Relaxed crystal structures

Y4CBi2 (I4/mmm), relaxed in r2SCAN+rVV10:
{"group": "I4/mmm", "cell": {"a": 4.815, "c": 15.924}, "sites": [["Y", "4c", 0, 0.5, 0], ["Y", "4e", 0, 0, 0.1554], ["C", "2a", 0, 0, 0], ["Bi", "4e", 0, 0, 0.3561]]}

SrBiMn2O6 (I4mm), relaxed in r2SCAN+rVV10:
{"group": "I4mm", "cell": {"a": 5.44, "c": 7.757}, "sites": [["Sr", "2a", 0, 0, 0], ["Bi", "2a", 0, 0, 0.4578], ["Mn", "4b", 0, 0.5, 0.2554], ["O", "4b", 0, 0.5, 0.0125], ["O", "8c", 0.2388, 0.2388, 0.2725]]}

BiMnO3 (Pnma), relaxed in r2SCAN+rVV10:
{"group": "Pnma", "cell": {"a": 5.599, "b": 7.753, "c": 5.416}, "sites": [["Bi", "4c", 0.0491, 0.25, 0.4924], ["Mn", "4a", 0, 0, 0], ["O", "4c", 0.4767, 0.25, 0.5873], ["O", "8d", 0.2026, 0.5422, 0.7004]]}

Y6CoBi2 (Imm2), relaxed in r2SCAN+rVV10:
{"group": "Imm2", "cell": {"a": 8.325, "b": 14.439, "c": 8.326}, "sites": [["Y", "2a", 0, 0, 0], ["Y", "2b", 0, 0.5, 0.4629], ["Y", "4c", 0.2362, 0, 0.6183], ["Y", "4d", 0, 0.2011, 0.5708], ["Y", "4d", 0, 0.2997, 0.093], ["Y", "8e", 0.2313, 0.3833, 0.7659], ["Co", "2a", 0, 0, 0.3622], ["Co", "2b", 0, 0.5, 0.9179], ["Bi", "8e", 0.2439, 0.1669, 0.8824]]}

Bi3Cu2Sb3O14 (R-3m), relaxed in r2SCAN+rVV10:
{"group": "R-3m", "cell": {"a": 7.418, "c": 17.431}, "sites": [["Bi", "9d", 0.5, 0, 0.5], ["Cu", "3a", 0, 0, 0], ["Cu", "3b", 0, 0, 0.5], ["Sb", "9e", 0.5, 0, 0], ["O", "6c", 0, 0, 0.108], ["O", "18h", 0.1317, 0.8683, 0.6882], ["O", "18h", 0.1421, 0.8579, 0.4437]]}

Y6CoBi2 (P-62m), relaxed in revTPSS:
{"group": "P-62m", "cell": {"a": 8.331, "c": 4.073}, "sites": [["Y", "3f", 0.3961, 0, 0], ["Y", "3g", 0.7674, 0, 0.5], ["Co", "1a", 0, 0, 0], ["Bi", "2d", "1/3", "2/3", 0.5]]}

BiNiO3 (P21/c), relaxed in r2SCAN+rVV10:
{"group": "P2_1/c", "cell": {"a": 5.317, "b": 5.499, "c": 9.265, "beta": 124.96}, "sites": [["Bi", "4e", 0.241, 0.0544, 0.7481], ["Ni", "2a", 0, 0, 0], ["Ni", "2d", 0.5, 0, 0.5], ["O", "4e", 0.1718, 0.1979, 0.4642], ["O", "4e", 0.2625, 0.7133, 0.4598], ["O", "4e", 0.3358, 0.0222, 0.256]]}

Lu6FeBi2 (P-62m), relaxed in r2SCAN+rVV10:
{"group": "P-62m", "cell": {"a": 8.063, "c": 4.092}, "sites": [["Lu", "3f", 0.388, 0, 0], ["Lu", "3g", 0.7655, 0, 0.5], ["Fe", "1a", 0, 0, 0], ["Bi", "2d", "1/3", "2/3", 0.5]]}

Zr6MnBi2 (P-62m), relaxed in r2SCAN+rVV10:
{"group": "P-62m", "cell": {"a": 7.84, "c": 3.789}, "sites": [["Zr", "3f", 0.394, 0, 0], ["Zr", "3g", 0.761, 0, 0.5], ["Mn", "1a", 0, 0, 0], ["Bi", "2d", "1/3", "2/3", 0.5]]}

Ti4NiBi2 (I4/mcm), relaxed in r2SCAN+rVV10:
{"group": "I4/mcm", "cell": {"a": 10.601, "c": 4.772}, "sites": [["Ti", "16k", 0.0832, 0.1961, 0], ["Ni", "4a", 0, 0, 0.25], ["Bi", "8h", 0.14, 0.64, 0]]}

Ti4MnBi2 (I4/mcm), relaxed in r2SCAN+rVV10:
{"group": "I4/mcm", "cell": {"a": 10.496, "c": 5.013}, "sites": [["Ti", "16k", 0.0826, 0.1971, 0], ["Mn", "4a", 0, 0, 0.25], ["Bi", "8h", 0.14, 0.64, 0]]}

Ba2Mn2Bi2O (P63/mmc), relaxed in r2SCAN+rVV10:
{"group": "P6_3/mmc", "cell": {"a": 4.787, "c": 19.991}, "sites": [["Ba", "2a", 0, 0, 0], ["Ba", "2b", 0, 0, 0.25], ["Mn", "4f", "1/3", "2/3", 0.1522], ["Bi", "4f", "1/3", "2/3", 0.6137], ["O", "2c", "1/3", "2/3", 0.25]]}

Bi2NiMnO6 (P21/c), relaxed in r2SCAN+rVV10:
{"group": "P2_1/c", "cell": {"a": 5.353, "b": 5.545, "c": 9.321, "beta": 124.76}, "sites": [["Bi", "4e", 0.2404, 0.0525, 0.7477], ["Ni", "2a", 0, 0, 0], ["Mn", "2d", 0.5, 0, 0.5], ["O", "4e", 0.1713, 0.1936, 0.4625], ["O", "4e", 0.2651, 0.7152, 0.4576], ["O", "4e", 0.3416, 0.0233, 0.2577]]}

Bi2CuO4 (P4/ncc), relaxed in r2SCAN+rVV10:
{"group": "P4/ncc", "origin": 2, "cell": {"a": 8.439, "c": 5.793}, "sites": [["Bi", "8f", 0.0836, 0.9164, 0.25], ["Cu", "4c", 0.25, 0.25, 0.0776], ["O", "16g", 0.0477, 0.1446, 0.0915]]}
